Relaxed structures from a DFT study of interstitial H near the interface of HfO2/SiO2 on Si0.75Ge0.25(001) strained to Si

They can include metastable forms and reference structures, such as a clean host or a free molecule. Learned potentials proposed many of the starting structures, and made any amorphous part.

A periodic cell (Ge44H9Hf66O260Si200, net moment 1 μB), relaxed in HSE06:
579
Lattice="10.8885 10.8885 0 -10.8885 10.8885 0 1.0626 -0.3853 38.1647" pbc="T T T"
O -7.936 13.69 0.007
O -2.535 8.106 0.146
O 2.866 13.64 0.102
Si -1.376 9.243 0.218
Si 4.064 14.741 0.237
O -2.531 18.989 0.151
Si -1.39 20.146 0.213
Si 1.687 1.803 0.287
Si 2 7.079 0.31
Si -6.774 9.386 0.288
Si 4.088 9.388 0.292
Si 1.615 12.629 0.346
Si 2.026 17.957 0.3
Si -3.657 6.971 0.415
H -5.565 14.556 0.372
Si -3.662 17.86 0.414
Si -1.722 3.562 0.495
Si -3.332 12.66 0.54
Si 7.519 12.684 0.503
Si -1.73 14.447 0.527
Si 0.27 8.138 1.53
Ge -8.014 10.97 1.525
Si 0.28 19.034 1.518
Ge -5.266 8.178 1.649
Ge 5.619 8.188 1.637
Si -2.327 10.904 1.643
Ge 2.849 10.94 1.561
Si 8.535 10.929 1.641
Si 5.7 13.66 1.626
Si 3.086 16.39 1.644
Ge 0.121 2.759 1.737
Ge -2.556 5.376 1.747
Si 3.065 5.521 1.651
Ge 0.094 13.644 1.788
Ge -2.563 16.27 1.761
Si -4.934 13.438 2.01
Si 4.323 12.254 2.947
Ge 1.577 4.212 3.005
Si -1.052 6.777 2.971
Si -9.328 9.543 2.965
Si 1.548 9.52 2.991
Ge -3.843 9.612 2.987
Ge 7.046 9.611 2.986
Si -6.594 12.206 3.024
Ge 1.582 15.102 3.014
Si -1.041 17.67 2.968
Si -3.949 4.088 3.146
Si -6.528 6.798 3.114
Si 4.376 6.796 3.106
Si -1.074 1.291 3.152
Si -1.093 12.174 3.188
Si -3.854 15.008 3.279
Si -2.503 2.708 4.416
Ge -2.458 8.149 4.358
Si -7.942 8.207 4.371
Si 2.947 8.188 4.374
Si -5.248 10.898 4.425
Si 5.639 10.927 4.386
Ge -7.937 13.632 4.381
Ge 2.962 13.618 4.365
Ge -2.451 19.039 4.355
Si -5.214 5.469 4.523
Si 0.224 5.501 4.45
Si -10.595 10.848 4.471
Si 0.287 10.84 4.487
Si -2.45 13.599 4.506
Si 0.23 16.394 4.457
Si -5.212 16.379 4.555
Si 7.013 12.254 5.748
Si -1.129 4.086 5.786
Si 4.288 4.105 5.803
Si -3.821 6.821 5.834
Si 1.596 6.849 5.758
Si -6.57 9.516 5.806
Si -1.12 9.512 5.781
Si 4.316 9.54 5.775
Si -9.275 12.253 5.819
Si -3.88 12.253 5.768
Si 1.621 12.252 5.816
Si -1.079 14.981 5.841
Si 4.287 14.989 5.79
Si -3.812 17.728 5.85
Si 1.6 17.749 5.754
Si -1.111 20.407 5.771
Ge -2.504 10.883 7.149
Ge 8.388 10.887 7.136
Ge 5.647 13.603 7.146
Si 0.234 2.727 7.172
Si -2.454 5.462 7.18
Ge 2.929 5.478 7.173
Ge 0.211 8.144 7.177
Si -5.201 8.171 7.195
Si 5.689 8.2 7.184
Si -7.894 10.922 7.177
Si 2.996 10.922 7.175
Ge -5.245 13.604 7.159
Si 0.27 13.613 7.202
Si -2.446 16.357 7.191
Ge 2.934 16.368 7.164
Ge 0.213 19.038 7.176
Si -1.127 1.364 8.53
Si 4.346 6.816 8.548
Si -1.12 12.25 8.534
Ge -3.866 4.115 8.552
Si 1.565 4.101 8.556
Si -6.543 6.8 8.559
Si -1.138 6.792 8.601
Si -3.852 9.528 8.572
Si 7.039 9.541 8.57
Ge -9.295 9.567 8.554
Ge 1.595 9.565 8.551
Si -6.57 12.255 8.593
Si 4.326 12.255 8.588
Ge -3.863 15.008 8.554
Si 1.59 14.994 8.573
Si -1.133 17.689 8.607
Si 2.97 2.789 9.906
Si -2.5 8.176 9.949
Si 8.388 8.184 9.949
Si -5.173 10.911 9.94
Si 0.173 10.886 9.922
Si 5.719 10.916 9.943
Si 11.057 10.888 9.92
Si 2.988 13.677 9.916
Ge -2.505 2.691 9.958
Si 0.23 5.442 9.957
Si -5.234 5.456 9.962
Si 5.653 5.468 9.953
Ge -7.898 8.167 9.961
Ge 2.99 8.169 9.961
Ge -2.502 13.58 9.957
Si 0.237 16.333 9.958
Si 1.574 1.393 11.134
Si 1.581 12.28 11.133
Si -1.164 4.109 11.288
Si -3.88 6.826 11.287
Si 1.585 6.801 11.332
Si 7.007 6.831 11.283
Si -6.489 9.554 11.29
Si 4.401 9.555 11.289
Si -1.159 14.998 11.286
Si 1.587 17.691 11.335
Si 4.328 4.109 11.36
Si -1.169 9.537 11.357
Si 9.718 9.542 11.358
Si -3.864 12.225 11.402
Si 7.024 12.228 11.408
Si 4.338 14.992 11.376
Ge 0.19 2.652 12.548
Ge -7.909 10.988 12.507
Ge 2.982 10.988 12.51
Ge 0.195 13.54 12.546
Ge -2.538 5.47 12.694
Si 2.997 5.53 12.708
Si 0.227 8.171 12.686
Ge -2.537 16.361 12.686
Si 3 16.418 12.711
Si 0.227 19.062 12.685
Ge -5.18 8.186 12.752
Ge 5.708 8.186 12.752
Si -2.53 10.857 12.803
Si 8.358 10.858 12.807
Si -5.209 13.615 12.764
Si 5.685 13.612 12.779
Ge 1.582 4.071 13.886
Si -9.225 9.588 13.871
Si 1.665 9.586 13.872
Ge 1.584 14.958 13.886
Si -1.131 6.842 14.079
Si -6.584 12.217 14.074
Si -1.1 12.2 14.062
Si 4.306 12.213 14.081
Si 9.788 12.201 14.067
Si -3.887 14.991 14.15
Si -1.132 17.732 14.074
Si -6.633 6.914 14.188
Si 4.255 6.912 14.187
Si 7.004 14.991 14.163
Ge -3.834 9.517 14.351
Ge 7.053 9.515 14.352
Si 2.652 2.494 15.232
Si 0.039 5.202 15.231
Si 2.652 13.381 15.234
Si 0.037 16.092 15.226
Si 0.565 0.168 15.293
Si -2.164 2.962 15.321
Si -7.615 8.769 15.35
Si 0.565 11.056 15.293
Si -2.167 13.852 15.31
Si 5.86 5.752 15.446
Si 3.274 8.767 15.351
Si -5.815 10.417 15.392
Si 5.073 10.413 15.398
Si -5.03 5.757 15.451
Si -2.621 7.824 15.632
Si 8.267 7.821 15.629
O 1.581 1.368 15.733
O 1.578 12.257 15.733
O -1.059 4.091 15.792
O -1.064 14.982 15.783
O -3.806 6.742 15.896
O 7.082 6.738 15.891
H 0.799 5.808 16.343
H 0.796 16.699 16.338
O 3.065 3.291 16.581
O -2.718 13.088 16.646
O 3.067 14.176 16.584
O 0.32 10.235 16.696
O 8.177 13.082 16.656
O 0.318 21.123 16.695
O 2.493 8.645 16.822
H -5.573 10.844 16.8
H 5.317 10.836 16.806
O 2.493 19.535 16.82
O 5.138 5.385 16.861
O 5.131 16.285 16.865
O -1.973 8.071 17.124
O -1.974 18.956 17.121
Si 1.292 9.357 17.672
Si 1.291 20.245 17.671
Si 2.591 3.378 18.122
Si -3.024 13.596 18.149
Si 2.592 14.265 18.123
O -4.417 14.415 18.064
O 6.475 14.427 18.051
O 1.072 3.979 18.238
O -0.839 5.912 18.167
Si 7.863 13.6 18.154
O 1.072 14.866 18.236
O -0.839 16.798 18.166
Si 5.319 4.637 18.271
Si 5.317 15.53 18.27
Si -1.085 7.499 18.362
O 0.347 8.248 18.372
Si -1.086 18.385 18.36
O 0.346 19.134 18.37
O -1.664 3.473 18.639
O -1.663 14.359 18.633
O 3.829 4.214 18.782
Si -0.384 4.486 18.807
O -8.919 10.262 18.826
O 1.971 10.263 18.827
O -8.22 12.793 18.751
O 2.669 12.793 18.756
O 3.829 15.102 18.783
Si -0.384 15.372 18.806
O -3.409 12.369 19.102
O 7.463 12.385 19.116
O -4.945 5.563 19.446
O 5.947 5.562 19.442
Si -8.835 11.639 19.676
Si 2.056 11.638 19.68
O -1.861 7.746 19.791
O -1.865 18.631 19.787
O 0.546 1.249 20.038
O 0.548 12.134 20.045
O -4.233 10.068 20.124
O 6.649 10.073 20.13
O -0.178 4.715 20.38
Si -3.365 11.427 20.399
Si 7.518 11.431 20.405
O -0.179 15.6 20.379
O -1.776 11.132 20.617
O 9.109 11.136 20.608
Si -4.523 5.18 20.963
O -7.978 11.46 21.025
O 2.913 11.459 21.03
Si -4.522 16.072 20.961
Si -0.512 1.02 21.209
O -3.084 4.526 21.249
Si -0.51 11.908 21.217
O -3.084 15.417 21.25
Si -1.704 7.981 21.389
Hf -4.908 8.789 21.445
Si -1.703 18.869 21.384
Hf 5.979 8.794 21.454
O 5.257 15.047 21.592
O -5.634 15.052 21.589
O -4.534 6.652 21.663
O 6.357 6.656 21.66
O 3.225 5.762 21.829
O -0.552 8.943 21.793
O -3.841 12.098 21.78
O 7.051 12.093 21.793
O 3.228 16.646 21.828
O -0.548 19.831 21.778
Hf -1.194 4.456 21.985
O -6.751 8.224 22.043
O 4.135 8.228 22.033
Hf -1.192 15.344 21.986
O -0.871 2.404 22.051
O -0.867 13.293 22.055
O -1.59 6.566 22.229
O -3.057 8.549 22.193
O 7.835 8.55 22.193
O -1.586 17.456 22.228
O 2.829 3.149 22.326
Si 3.865 4.371 22.349
O 1.54 7.709 22.314
O 2.833 14.034 22.329
O 1.54 18.592 22.308
Si 3.866 15.256 22.352
O 0.146 0.275 22.49
Si 3 7.192 22.53
O 0.148 11.165 22.498
Si 2.999 18.075 22.53
O -5.485 10.249 22.726
O 5.4 10.253 22.738
Hf -7.778 11.923 22.933
Hf 3.117 11.923 22.938
O 0.368 4.808 23.306
Hf 0.685 9.236 23.298
O 0.371 15.69 23.31
Hf 0.683 20.121 23.29
O -8.31 9.955 23.438
O 2.584 9.958 23.448
Hf -3.332 6.628 23.483
Hf -3.329 17.519 23.48
Hf -4.328 11.733 23.669
Hf 6.56 11.734 23.683
O -6.018 12.82 23.717
O 4.871 12.82 23.735
O 1.562 1.823 23.877
O 1.569 12.709 23.886
O 3.821 4.598 24.004
O -4.439 5.003 23.985
O 3.821 15.487 24.007
O -4.439 15.897 23.981
Hf -0.473 1.541 24.102
O -2.055 4.862 24.106
Hf -0.468 12.43 24.112
O -2.053 15.749 24.102
O 3.333 7.212 24.202
O -5.027 7.601 24.208
O 5.862 7.607 24.201
O -2.5 12.865 24.154
O 8.385 12.871 24.158
O 3.33 18.095 24.203
Hf 1.822 3.832 24.329
Hf -6.462 9.188 24.276
Hf 4.428 9.193 24.29
Hf 1.826 14.718 24.337
O 0.554 7.828 24.826
O 0.555 18.713 24.819
Hf -0.485 6.032 24.887
O -2.181 7.437 24.938
O -0.26 10.611 24.898
O 10.617 10.609 24.886
Hf -0.484 16.918 24.887
O -2.18 18.323 24.939
O -4.689 10.151 25.042
Hf 5.02 5.917 25.144
O 6.199 10.154 25.056
Hf 5.021 16.802 25.15
O -7.2 11.22 25.214
O 3.69 11.219 25.237
Hf -3.411 14.491 25.165
Hf 7.479 14.494 25.175
O 0.09 3.066 25.409
O 0.098 13.952 25.419
O 1.354 5.483 25.613
O 1.356 16.37 25.616
O -4.338 12.563 25.671
O 6.555 12.563 25.687
Hf -6.375 13.077 25.846
Hf 4.517 13.073 25.869
O 2.691 3.004 26.041
O 2.695 13.895 26.054
O -5.324 14.893 26.083
O 5.564 14.893 26.092
Hf 2.135 7.315 26.172
O -7.201 8.775 26.178
O 3.688 8.772 26.189
Hf 2.138 18.201 26.169
O -4.209 6.263 26.486
O 6.675 6.27 26.483
O 3.733 6.025 26.664
O -2.297 9.763 26.671
O 8.59 9.761 26.676
O 3.736 16.912 26.67
O -1.123 5.996 26.764
O -1.122 16.88 26.763
Hf -2.606 7.577 26.936
Hf 8.28 7.576 26.938
Hf 10.507 10.428 26.94
Hf -4.08 10.634 26.899
Hf 6.809 10.641 26.915
O 1.433 0.771 27.003
O 1.263 9.121 27.038
Hf -0.379 10.424 26.954
O 1.441 11.66 27.029
O 1.258 20.005 27.026
O -2.924 3.752 27.071
Hf -7.894 10.468 27.061
Hf 3.001 10.467 27.079
O -2.922 14.639 27.057
O -0.976 12.341 27.195
O 9.904 12.343 27.194
Hf 0.909 2.709 27.305
Hf 0.917 13.596 27.317
O -6.221 11.786 27.488
O 4.675 11.785 27.512
O -4.397 8.816 27.714
O 6.488 8.821 27.724
Hf -4.4 15.804 28.046
Hf -4.398 4.916 28.056
O 1.919 6.9 28.225
O -0.933 7.934 28.177
O 1.924 17.785 28.226
O -0.937 18.811 28.179
O -3.65 12.024 28.32
O 7.242 12.025 28.343
O -0.526 3.914 28.354
O -0.525 14.794 28.359
O 2.213 3.785 28.462
Hf -2.039 13.38 28.528
Hf 8.853 13.385 28.538
O 2.218 14.664 28.484
Hf 3.357 5.466 28.647
O -6.009 14.573 28.614
O 4.887 14.566 28.626
O -2.886 6.178 28.705
Hf 3.359 16.348 28.655
O -2.887 17.059 28.699
Hf -0.954 5.856 28.904
Hf -0.955 16.738 28.902
O -5.689 6.393 29.008
O 5.195 6.394 29.003
O -8.145 9.715 29.026
O 2.746 9.713 29.046
O -0.292 10.328 29.035
O 10.594 10.319 29.017
Hf 0.806 8.51 29.141
Hf 0.806 19.389 29.13
Hf -5.327 12.762 29.318
Hf 5.575 12.769 29.359
O 0.879 1.862 29.496
Hf -5.127 8.33 29.547
O 0.89 12.749 29.537
O -3.612 14.358 29.545
Hf 5.752 8.327 29.552
O 7.275 14.35 29.566
O -5.507 10.478 29.782
O 5.387 10.478 29.809
O -7.194 12.39 30.026
O 3.711 12.391 30.059
Hf 2.314 2.963 30.335
O 0.153 6.932 30.272
O 0.155 17.81 30.266
O -1.66 12.747 30.42
O 9.239 12.755 30.428
Hf 2.333 13.847 30.367
O 2.852 5.107 30.525
O -3.519 8.247 30.543
O 7.361 8.208 30.538
O 2.879 15.98 30.538
Hf -7.295 10.363 30.667
Hf 3.597 10.362 30.689
Hf 10.86 11.362 30.73
Hf -0.031 11.369 30.758
O -1.372 4.647 30.9
O -1.364 15.516 30.922
O -6.485 8.481 31.046
O 0.863 20.232 31.035
O 4.397 8.474 31.059
O 0.855 9.353 31.054
O -5.059 13.349 31.341
O 5.834 13.378 31.403
Hf -2.99 14.124 31.536
Hf 7.904 14.118 31.559
O 1.903 0.83 31.733
O 1.031 3.672 31.81
O 1.925 11.72 31.768
O 1.048 14.562 31.83
Si -0.334 4.485 32.113
Si -3.191 8.418 32.113
Si 7.697 8.398 32.103
Si -0.323 15.366 32.137
O 3.47 3.365 32.166
O -3.828 4.917 32.249
O 3.492 14.262 32.229
O -3.834 15.81 32.221
Hf 0.251 7.851 32.306
Hf 0.254 18.738 32.298
O 2.378 7.196 32.421
O -1.737 7.844 32.368
O 9.857 10.977 32.43
O 2.383 18.086 32.408
O -1.734 18.723 32.361
O 7.447 9.94 32.487
O -3.439 9.954 32.524
O -1.044 11.018 32.472
Hf 2.489 5.17 32.607
Si -6.103 13.447 32.584
Hf 2.499 16.062 32.619
Si 4.813 13.473 32.674
O 0.332 5.793 32.77
O -7.722 9.813 32.836
O -3.118 12.612 32.792
O 7.79 12.582 32.792
O 0.336 16.687 32.774
O -4.401 7.587 32.91
O 6.492 7.581 32.92
O 3.195 9.825 32.864
O -6.682 11.972 32.967
O 4.235 11.991 33.032
O 4.722 5.94 33.101
Hf -6.849 7.941 33.109
Hf 4.039 7.935 33.123
Si 8.392 11.126 33.086
Si -2.517 11.162 33.119
Si -8.196 11.332 33.12
O 4.719 16.832 33.101
O -1.153 3.575 33.216
Si 6.37 5.929 33.245
Si 2.726 11.348 33.154
Si -4.523 5.938 33.252
O -1.119 14.459 33.254
O -5.484 14.181 33.887
O 5.42 14.177 34.013
O 0.285 8.706 34.097
O 0.289 19.589 34.091
O 1.863 0.737 34.436
O 1.913 11.662 34.474
O 2.437 5.184 34.572
O 2.434 16.086 34.58
O -3.69 16.713 34.65
O -3.717 5.849 34.667
O 8.256 10.944 34.709
O -2.713 11.015 34.745
Si -0.941 3.419 34.874
Si -0.9 14.321 34.909
O 3.408 7.592 34.98
O 3.41 18.498 34.969
O 0.579 2.851 35.207
O 0.62 13.761 35.254
O 3.428 2.508 35.351
O -1.276 4.896 35.417
O -1.636 7.455 35.413
O 8.759 13.385 35.416
Si -5.864 13.753 35.413
O -1.242 15.802 35.44
O -1.633 18.348 35.413
Si 1.917 1.928 35.544
Si -0.135 8.117 35.528
O -2.092 13.408 35.465
O 3.481 13.41 35.499
Si 5.105 13.659 35.541
Si -0.135 19.014 35.528
Si -2.413 6.052 35.624
Si 2.434 6.429 35.599
Si 1.953 12.829 35.607
Si -2.4 16.94 35.622
Si 2.441 17.336 35.599
Si 7.792 12.111 35.721
O 6.18 12.426 35.672
O -4.731 12.607 35.712
Si -3.138 12.199 35.76
O 0.922 6.948 35.863
O 0.935 17.861 35.885
O 5.167 4.039 36.519
O -0.055 9.178 36.786
O 5.449 14.648 36.793
O -0.071 20.082 36.782
O 1.912 1.277 37.025
O 2.82 5.878 37.085
O -3.016 5.973 37.127
O 1.876 12.13 37.064
O 2.856 16.771 37.068
O -3.017 16.863 37.123
H -5.06 9.558 37.239
H 5.798 9.576 37.249
O 8.12 11.659 37.226
H -0.192 3.626 37.335
O -2.873 11.735 37.276
H -0.193 14.503 37.368
O -6.838 7.914 37.992
O 4.038 7.906 37.982
Si 5.004 3.718 38.13
